Relaxed structures: P63/mmc Ti(0001) on F-43m GaSb(111)B

9 cells of Ti(0001) on 4 of GaSb(111)B, with [2-1-10] along [10-1]; the film is strained by −1.7% and −1.7% in the plane and +1.1% along its normal. The learned potential PET-MAD placed the film on the substrate, for up to three pairs of terminations. DFT then relaxed up to 6 Å on each side of the interface, with the rest of the substrate held and the rest of the film rigid, and the same atoms of each slab alone.

The interface (Ga28Sb28Ti45), relaxed in r2SCAN+rVV10:
101
Lattice="8.6404 0 0 4.3202 7.4828 0 0 0 48" pbc="T T F"
Sb 6.478 1.236 6.644
Ga 4.654 0.198 8.546
Ga 6.475 3.336 8.545
Ga 8.288 0.194 8.552
Ga 10.794 3.743 9.092
Sb 2.151 1.15 9.296
Sb 4.403 5.038 9.296
Sb 8.547 5.038 9.294
Sb 6.47 1.244 10.118
Ga 2.161 1.214 12.058
Ga 4.349 5.005 12.061
Ga 8.612 5.005 12.058
Ga 6.483 1.248 12.637
Sb 4.32 2.494 13.073
Sb 8.64 2.494 13.073
Sb 6.48 6.236 13.073
Sb 10.801 6.236 13.073
Ga 4.32 2.494 15.719
Ga 8.64 2.494 15.719
Ga 6.48 6.236 15.719
Ga 10.801 6.236 15.719
Sb 0 0 16.601
Sb 4.32 0 16.601
Sb 2.16 3.741 16.601
Sb 6.48 3.741 16.601
Ga 0 0 19.246
Ga 4.32 0 19.246
Ga 2.16 3.741 19.246
Ga 6.48 3.741 19.246
Sb 2.16 1.247 20.128
Sb 6.48 1.247 20.128
Sb 4.32 4.989 20.128
Sb 8.64 4.989 20.128
Ga 2.16 1.247 22.774
Ga 6.48 1.247 22.774
Ga 4.32 4.989 22.774
Ga 8.64 4.989 22.774
Sb 4.32 2.494 23.656
Sb 8.64 2.494 23.656
Sb 6.48 6.236 23.656
Sb 10.801 6.236 23.656
Ga 4.343 2.506 26.276
Ga 8.584 2.515 26.278
Ga 6.473 6.172 26.276
Ga 10.792 6.229 26.39
Sb 0.062 0.033 27.143
Sb 4.243 0.026 27.14
Sb 2.146 3.659 27.14
Sb 6.46 3.727 27.34
Ga 0.779 0.445 29.686
Ga 3.568 0.485 29.682
Ga 2.208 2.841 29.682
Sb 6.497 0.908 30.01
Sb 4.04 5.166 30.011
Sb 8.929 5.152 29.996
Ga 6.488 3.741 30.137
Ti 3.717 2.141 31.862
Ti 9.271 2.143 31.866
Ti 6.496 6.948 31.865
Ti 10.819 4.53 32.122
Ti 9.337 7.098 32.122
Ti 12.301 7.097 32.151
Ti 6.498 2.185 32.428
Ti 5.146 4.527 32.429
Ti 7.851 4.527 32.413
Ti 2.158 1.239 34.163
Ti 4.972 1.247 34.429
Ti 7.979 1.252 34.445
Ti 3.57 3.674 34.429
Ti 9.385 3.68 34.432
Ti 10.791 6.225 34.365
Ti 5.079 6.276 34.445
Ti 7.884 6.278 34.431
Ti 6.478 3.734 34.671
Ti 3.602 2.074 36.799
Ti 6.482 2.074 36.799
Ti 9.363 2.074 36.799
Ti 5.042 4.568 36.799
Ti 7.922 4.568 36.799
Ti 10.803 4.568 36.799
Ti 6.482 7.062 36.799
Ti 9.363 7.062 36.799
Ti 12.243 7.062 36.799
Ti 2.161 1.243 39.183
Ti 5.042 1.243 39.183
Ti 7.922 1.243 39.183
Ti 3.602 3.737 39.183
Ti 6.482 3.737 39.183
Ti 9.362 3.737 39.183
Ti 5.042 6.231 39.183
Ti 7.922 6.231 39.183
Ti 10.802 6.231 39.183
Ti 3.593 2.073 41.376
Ti 6.473 2.073 41.376
Ti 9.354 2.073 41.376
Ti 5.033 4.567 41.376
Ti 7.914 4.567 41.376
Ti 10.794 4.567 41.376
Ti 6.473 7.061 41.376
Ti 9.354 7.061 41.376
Ti 12.234 7.061 41.376

The strained slab of P63/mmc Ti(0001) alone (Ti45), relaxed in r2SCAN+rVV10:
45
Lattice="8.6404 0 0 4.3202 7.4828 0 0 0 22.4" pbc="T T F"
Ti 3.565 2.049 6.631
Ti 6.445 2.05 6.628
Ti 9.326 2.049 6.629
Ti 5.007 4.543 6.628
Ti 7.884 4.543 6.631
Ti 10.765 4.544 6.628
Ti 6.445 7.038 6.629
Ti 9.326 7.037 6.628
Ti 12.205 7.037 6.631
Ti 2.135 1.224 8.812
Ti 5.017 1.224 8.809
Ti 7.897 1.225 8.809
Ti 3.576 3.72 8.809
Ti 6.456 3.718 8.812
Ti 9.338 3.719 8.809
Ti 5.017 6.213 8.809
Ti 7.897 6.214 8.809
Ti 10.776 6.213 8.812
Ti 3.594 2.062 11.2
Ti 6.474 2.062 11.2
Ti 9.354 2.062 11.2
Ti 5.034 4.557 11.2
Ti 7.914 4.557 11.2
Ti 10.794 4.557 11.2
Ti 6.474 7.051 11.2
Ti 9.354 7.051 11.2
Ti 12.234 7.051 11.2
Ti 2.153 1.232 13.584
Ti 5.033 1.232 13.584
Ti 7.913 1.232 13.584
Ti 3.593 3.726 13.584
Ti 6.473 3.726 13.584
Ti 9.353 3.726 13.584
Ti 5.033 6.22 13.584
Ti 7.913 6.22 13.584
Ti 10.793 6.22 13.584
Ti 3.585 2.062 15.777
Ti 6.465 2.062 15.777
Ti 9.345 2.062 15.777
Ti 5.025 4.556 15.777
Ti 7.905 4.556 15.777
Ti 10.785 4.556 15.777
Ti 6.465 7.05 15.777
Ti 9.345 7.05 15.777
Ti 12.225 7.05 15.777

The interface (Ga28Sb28Ti45), relaxed in r2SCAN+rVV10:
101
Lattice="8.6404 0 0 4.3202 7.4828 0 0 0 48" pbc="T T F"
Ga 8.636 2.682 7.413
Ga 6.646 6.14 7.414
Ga 10.627 6.137 7.413
Sb 4.318 0.326 7.462
Sb 2.438 3.577 7.455
Sb 6.2 3.583 7.457
Sb 12.957 7.48 7.55
Ga 4.323 0.011 10.133
Ga 2.167 3.743 10.129
Ga 6.475 3.743 10.13
Ga 0.002 0.004 10.236
Sb 2.172 1.258 11.084
Sb 6.473 1.259 11.085
Sb 4.321 4.982 11.084
Sb 8.641 4.994 11.054
Ga 2.16 1.247 13.713
Ga 6.48 1.247 13.713
Ga 4.32 4.989 13.713
Ga 8.64 4.989 13.713
Sb 4.32 2.494 14.595
Sb 8.64 2.494 14.595
Sb 6.48 6.236 14.595
Sb 10.801 6.236 14.595
Ga 4.32 2.494 17.241
Ga 8.64 2.494 17.241
Ga 6.48 6.236 17.241
Ga 10.801 6.236 17.241
Sb 0 0 18.123
Sb 4.32 0 18.123
Sb 2.16 3.741 18.123
Sb 6.48 3.741 18.123
Ga 0 0 20.768
Ga 4.32 0 20.768
Ga 2.16 3.741 20.768
Ga 6.48 3.741 20.768
Sb 2.16 1.247 21.65
Sb 6.48 1.247 21.65
Sb 4.32 4.989 21.65
Sb 8.64 4.989 21.65
Ga 2.16 1.247 24.296
Ga 6.48 1.247 24.296
Ga 4.32 4.989 24.296
Ga 8.64 4.989 24.296
Sb 8.649 2.489 25.149
Sb 6.472 6.238 25.133
Sb 4.317 2.486 25.216
Sb 10.8 6.243 25.24
Ga 6.373 5.926 27.732
Ga 8.769 2.542 27.781
Ga 4.264 2.274 27.9
Ga 10.766 6.327 27.897
Sb 8.371 7.264 28.94
Sb 2.199 3.758 28.965
Sb 8.67 0.107 29.105
Sb 6.593 2.617 29.231
Ga 5.197 4.894 29.548
Ti 10.575 6.253 30.708
Ti 1.926 1.285 31.247
Ti 4.858 1.272 31.427
Ti 9.084 3.842 31.371
Ti 7.576 1.264 31.547
Ti 3.417 3.846 31.527
Ti 7.697 6.208 31.451
Ti 4.753 6.288 31.649
Ti 6.188 3.808 31.673
Ti 3.362 2.1 33.63
Ti 9.185 2.131 33.588
Ti 10.541 4.701 33.56
Ti 9.202 7.095 33.561
Ti 11.942 7.097 33.716
Ti 6.306 7.162 33.667
Ti 6.21 2.118 33.805
Ti 7.715 4.606 33.757
Ti 4.793 4.647 33.866
Ti 1.921 1.297 36.058
Ti 4.802 1.297 36.058
Ti 7.682 1.297 36.058
Ti 3.362 3.792 36.058
Ti 6.242 3.792 36.058
Ti 9.122 3.792 36.058
Ti 4.802 6.286 36.058
Ti 7.682 6.286 36.058
Ti 10.562 6.286 36.058
Ti 3.361 2.128 38.443
Ti 6.241 2.128 38.443
Ti 9.121 2.128 38.443
Ti 4.801 4.622 38.443
Ti 7.681 4.622 38.443
Ti 10.561 4.622 38.443
Ti 6.241 7.117 38.443
Ti 9.121 7.117 38.443
Ti 12.001 7.117 38.443
Ti 1.913 1.298 40.635
Ti 4.793 1.298 40.635
Ti 7.673 1.298 40.635
Ti 3.353 3.793 40.635
Ti 6.233 3.793 40.635
Ti 9.113 3.793 40.635
Ti 4.793 6.287 40.635
Ti 7.673 6.287 40.635
Ti 10.553 6.287 40.635
